Relaxed structures from a DFT study of CH3CH(CH3)CH3 adsorbed on Ru(0001)

They can include metastable forms and reference structures, such as a clean host or a free molecule. Learned potentials proposed many of the starting structures, and made any amorphous part.

A slab (C4H10Ru64), relaxed in rev-vdW-DF2 with the first 32 atoms held:
78
Lattice="10.8425 0 0 -5.4212 9.3898 0 0 0 25" pbc="T T F"
Ru 0 1.565 6
Ru 2.711 1.565 6
Ru 5.421 1.565 6
Ru 8.132 1.565 6
Ru -1.355 3.912 6
Ru 1.355 3.912 6
Ru 4.066 3.912 6
Ru 6.777 3.912 6
Ru -2.711 6.26 6
Ru 0 6.26 6
Ru 2.711 6.26 6
Ru 5.421 6.26 6
Ru -4.066 8.607 6
Ru -1.355 8.607 6
Ru 1.355 8.607 6
Ru 4.066 8.607 6
Ru 1.355 0.783 8.138
Ru 4.066 0.783 8.138
Ru 6.777 0.783 8.138
Ru 9.487 0.783 8.138
Ru 0 3.13 8.138
Ru 2.711 3.13 8.138
Ru 5.421 3.13 8.138
Ru 8.132 3.13 8.138
Ru -1.355 5.477 8.138
Ru 1.355 5.477 8.138
Ru 4.066 5.477 8.138
Ru 6.777 5.477 8.138
Ru -2.711 7.825 8.138
Ru 0 7.825 8.138
Ru 2.711 7.825 8.138
Ru 5.421 7.825 8.138
Ru 0.008 1.561 10.269
Ru 2.717 1.561 10.268
Ru 5.428 1.562 10.271
Ru 8.139 1.563 10.27
Ru -1.349 3.909 10.267
Ru 1.362 3.908 10.269
Ru 4.074 3.909 10.266
Ru 6.784 3.905 10.27
Ru -2.701 6.257 10.27
Ru 0.005 6.255 10.271
Ru 2.719 6.255 10.271
Ru 5.425 6.258 10.27
Ru -4.059 8.602 10.266
Ru -1.35 8.603 10.271
Ru 1.363 8.603 10.267
Ru 4.075 8.602 10.271
Ru 1.358 0.778 12.333
Ru 4.067 0.781 12.333
Ru 6.78 0.783 12.333
Ru 9.491 0.782 12.333
Ru 0.001 3.129 12.333
Ru 2.716 3.13 12.334
Ru 5.419 3.116 12.331
Ru 8.14 3.116 12.33
Ru -1.339 5.478 12.331
Ru 1.359 5.474 12.333
Ru 4.056 5.476 12.33
Ru 6.779 5.476 12.346
Ru -2.7 7.835 12.331
Ru 0.002 7.822 12.333
Ru 2.715 7.822 12.333
Ru 5.417 7.833 12.331
H 6.786 5.473 14.361
H 8.286 3.873 15.536
H -1.853 5.511 15.5
C 6.809 5.478 15.506
H -3.382 7.559 15.537
H 5.751 3.572 15.566
H 4.683 4.999 15.595
H 5.69 7.348 15.555
C -2.68 4.905 15.904
C 6.641 6.932 15.924
C 5.646 4.6 15.95
H -2.584 4.888 17.002
H 6.642 7.012 17.024
H 5.609 4.549 17.051

A slab (C4H10Ru64), relaxed in rev-vdW-DF2 with the first 32 atoms held:
78
Lattice="10.8425 0 0 -5.4212 9.3898 0 0 0 25" pbc="T T F"
Ru 0 1.565 6
Ru 2.711 1.565 6
Ru 5.421 1.565 6
Ru 8.132 1.565 6
Ru -1.355 3.912 6
Ru 1.355 3.912 6
Ru 4.066 3.912 6
Ru 6.777 3.912 6
Ru -2.711 6.26 6
Ru 0 6.26 6
Ru 2.711 6.26 6
Ru 5.421 6.26 6
Ru -4.066 8.607 6
Ru -1.355 8.607 6
Ru 1.355 8.607 6
Ru 4.066 8.607 6
Ru 1.355 0.783 8.138
Ru 4.066 0.783 8.138
Ru 6.777 0.783 8.138
Ru 9.487 0.783 8.138
Ru 0 3.13 8.138
Ru 2.711 3.13 8.138
Ru 5.421 3.13 8.138
Ru 8.132 3.13 8.138
Ru -1.355 5.477 8.138
Ru 1.355 5.477 8.138
Ru 4.066 5.477 8.138
Ru 6.777 5.477 8.138
Ru -2.711 7.825 8.138
Ru 0 7.825 8.138
Ru 2.711 7.825 8.138
Ru 5.421 7.825 8.138
Ru 0.006 1.561 10.268
Ru 2.718 1.562 10.271
Ru 5.428 1.563 10.271
Ru 8.14 1.561 10.269
Ru -1.348 3.908 10.269
Ru 1.363 3.909 10.266
Ru 4.073 3.905 10.27
Ru 6.783 3.909 10.267
Ru -2.706 6.255 10.27
Ru 0.009 6.255 10.271
Ru 2.714 6.258 10.27
Ru 5.431 6.257 10.27
Ru -4.06 8.602 10.271
Ru -1.348 8.603 10.267
Ru 1.364 8.602 10.271
Ru 4.073 8.602 10.266
Ru 1.357 0.782 12.333
Ru 4.069 0.783 12.333
Ru 6.781 0.781 12.333
Ru 9.49 0.778 12.333
Ru 0.005 3.129 12.334
Ru 2.708 3.115 12.331
Ru 5.429 3.116 12.331
Ru 8.133 3.129 12.334
Ru -1.353 5.474 12.333
Ru 1.346 5.477 12.331
Ru 4.069 5.476 12.346
Ru 6.793 5.477 12.33
Ru -2.709 7.822 12.333
Ru 0.005 7.822 12.333
Ru 2.707 7.835 12.33
Ru 5.433 7.834 12.331
H 4.066 5.485 14.358
H 5.183 3.613 15.54
H 2.638 3.837 15.549
H 1.886 5.453 15.537
C 4.065 5.485 15.503
H 5.128 7.388 15.54
H 3.352 7.545 15.549
H 6.206 5.073 15.551
C 5.262 4.643 15.923
C 2.737 4.869 15.922
C 4.195 6.943 15.923
H 5.322 4.593 17.023
H 2.662 4.843 17.022
H 4.208 7.02 17.023

A slab (C4H10Ru64), relaxed in rev-vdW-DF2 with the first 32 atoms held:
78
Lattice="10.8425 0 0 -5.4212 9.3898 0 0 0 25" pbc="T T F"
Ru 0 1.565 6
Ru 2.711 1.565 6
Ru 5.421 1.565 6
Ru 8.132 1.565 6
Ru -1.355 3.912 6
Ru 1.355 3.912 6
Ru 4.066 3.912 6
Ru 6.777 3.912 6
Ru -2.711 6.26 6
Ru 0 6.26 6
Ru 2.711 6.26 6
Ru 5.421 6.26 6
Ru -4.066 8.607 6
Ru -1.355 8.607 6
Ru 1.355 8.607 6
Ru 4.066 8.607 6
Ru 1.355 0.783 8.138
Ru 4.066 0.783 8.138
Ru 6.777 0.783 8.138
Ru 9.487 0.783 8.138
Ru 0 3.13 8.138
Ru 2.711 3.13 8.138
Ru 5.421 3.13 8.138
Ru 8.132 3.13 8.138
Ru -1.355 5.477 8.138
Ru 1.355 5.477 8.138
Ru 4.066 5.477 8.138
Ru 6.777 5.477 8.138
Ru -2.711 7.825 8.138
Ru 0 7.825 8.138
Ru 2.711 7.825 8.138
Ru 5.421 7.825 8.138
Ru 0.006 1.561 10.268
Ru 2.718 1.562 10.271
Ru 5.428 1.563 10.271
Ru 8.139 1.561 10.269
Ru -1.348 3.908 10.269
Ru 1.363 3.909 10.266
Ru 4.073 3.905 10.27
Ru 6.783 3.909 10.267
Ru -2.706 6.255 10.271
Ru 0.009 6.255 10.271
Ru 2.714 6.258 10.27
Ru 5.431 6.257 10.27
Ru -4.06 8.602 10.271
Ru -1.348 8.603 10.267
Ru 1.364 8.602 10.271
Ru 4.073 8.602 10.266
Ru 1.357 0.781 12.333
Ru 4.069 0.783 12.333
Ru 6.781 0.782 12.333
Ru 9.49 0.778 12.333
Ru 0.005 3.13 12.333
Ru 2.708 3.116 12.331
Ru 5.43 3.116 12.33
Ru 8.133 3.129 12.333
Ru -1.352 5.474 12.333
Ru 1.345 5.476 12.33
Ru 4.069 5.476 12.346
Ru 6.792 5.478 12.331
Ru -2.709 7.822 12.333
Ru 0.005 7.822 12.333
Ru 2.707 7.834 12.331
Ru 5.432 7.835 12.331
H 4.06 5.469 14.361
H 2.945 3.592 15.535
H 5.49 3.808 15.537
H 6.248 5.423 15.531
C 4.067 5.461 15.506
H 1.925 5.054 15.563
H 3.01 7.367 15.56
H 4.786 7.519 15.563
C 2.87 4.619 15.927
C 5.395 4.839 15.915
C 3.943 6.917 15.936
H 2.817 4.561 17.026
H 5.474 4.806 17.015
H 3.935 6.986 17.037

A slab (C4H10Ru64), relaxed in rev-vdW-DF2 with the first 32 atoms held:
78
Lattice="10.8425 0 0 -5.4212 9.3898 0 0 0 25" pbc="T T F"
Ru 0 1.565 6
Ru 2.711 1.565 6
Ru 5.421 1.565 6
Ru 8.132 1.565 6
Ru -1.355 3.912 6
Ru 1.355 3.912 6
Ru 4.066 3.912 6
Ru 6.777 3.912 6
Ru -2.711 6.26 6
Ru 0 6.26 6
Ru 2.711 6.26 6
Ru 5.421 6.26 6
Ru -4.066 8.607 6
Ru -1.355 8.607 6
Ru 1.355 8.607 6
Ru 4.066 8.607 6
Ru 1.355 0.783 8.138
Ru 4.066 0.783 8.138
Ru 6.777 0.783 8.138
Ru 9.487 0.783 8.138
Ru 0 3.13 8.138
Ru 2.711 3.13 8.138
Ru 5.421 3.13 8.138
Ru 8.132 3.13 8.138
Ru -1.355 5.477 8.138
Ru 1.355 5.477 8.138
Ru 4.066 5.477 8.138
Ru 6.777 5.477 8.138
Ru -2.711 7.825 8.138
Ru 0 7.825 8.138
Ru 2.711 7.825 8.138
Ru 5.421 7.825 8.138
Ru 0.008 1.56 10.271
Ru 2.718 1.56 10.266
Ru 5.427 1.56 10.271
Ru 8.139 1.561 10.267
Ru -1.349 3.911 10.27
Ru 1.363 3.909 10.269
Ru 4.072 3.909 10.268
Ru 6.784 3.91 10.271
Ru -2.704 6.253 10.27
Ru 0.006 6.256 10.267
Ru 2.717 6.255 10.269
Ru 5.429 6.256 10.266
Ru -4.062 8.605 10.27
Ru -1.345 8.605 10.27
Ru 1.36 8.602 10.27
Ru 4.075 8.603 10.271
Ru 1.351 0.793 12.33
Ru 4.077 0.791 12.331
Ru 6.778 0.78 12.333
Ru 9.492 0.78 12.333
Ru 0.005 3.129 12.333
Ru 2.713 3.126 12.333
Ru 5.423 3.13 12.333
Ru 8.135 3.13 12.333
Ru -1.348 5.464 12.331
Ru 1.356 5.477 12.333
Ru 4.071 5.477 12.334
Ru 6.773 5.463 12.331
Ru -2.708 7.824 12.346
Ru 0.017 7.824 12.33
Ru 2.713 7.822 12.333
Ru 5.412 7.824 12.331
H -2.708 7.838 14.363
H 3.954 0.251 15.524
H -1.765 5.876 15.546
C -2.703 7.844 15.508
H 5.966 8.016 15.545
H 2.2 0.572 15.555
H 6.565 6.337 15.577
H -0.61 7.234 15.558
C -1.59 6.894 15.929
C -4.082 7.36 15.936
C -2.432 9.284 15.919
H -1.536 6.839 17.029
H -4.156 7.355 17.037
H -2.398 9.363 17.019
